Relaxed crystal structures

HfTa2Se6 (C2/m), relaxed in r2SCAN+rVV10:
{"group": "C2/m", "cell": {"a": 13.954, "b": 3.566, "c": 8.814, "beta": 109.02}, "sites": [["Hf", "2a", 0, 0, 0], ["Ta", "4i", 0.3271, 0, 0.6555], ["Se", "4i", 0.0311, 0, 0.3143], ["Se", "4i", 0.3105, 0, 0.3565], ["Se", "4i", 0.3554, 0, 0.9669]]}

TaBSe (Cmcm), relaxed in r2SCAN+rVV10:
{"group": "Cmcm", "cell": {"a": 3.231, "b": 17.608, "c": 3.116}, "sites": [["Ta", "4c", 0, 0.4228, 0.25], ["B", "4c", 0, 0.0182, 0.25], ["Se", "4c", 0, 0.1678, 0.25]]}

Hf2TiSe4 (C2/m), relaxed in r2SCAN+rVV10:
{"group": "C2/m", "cell": {"a": 14.205, "b": 3.616, "c": 6.451, "beta": 116.42}, "sites": [["Ti", "2a", 0, 0, 0], ["Hf", "4i", 0.2533, 0, 0.2763], ["Se", "4i", 0.1134, 0, 0.4464], ["Se", "4i", 0.3731, 0, 0.0405]]}
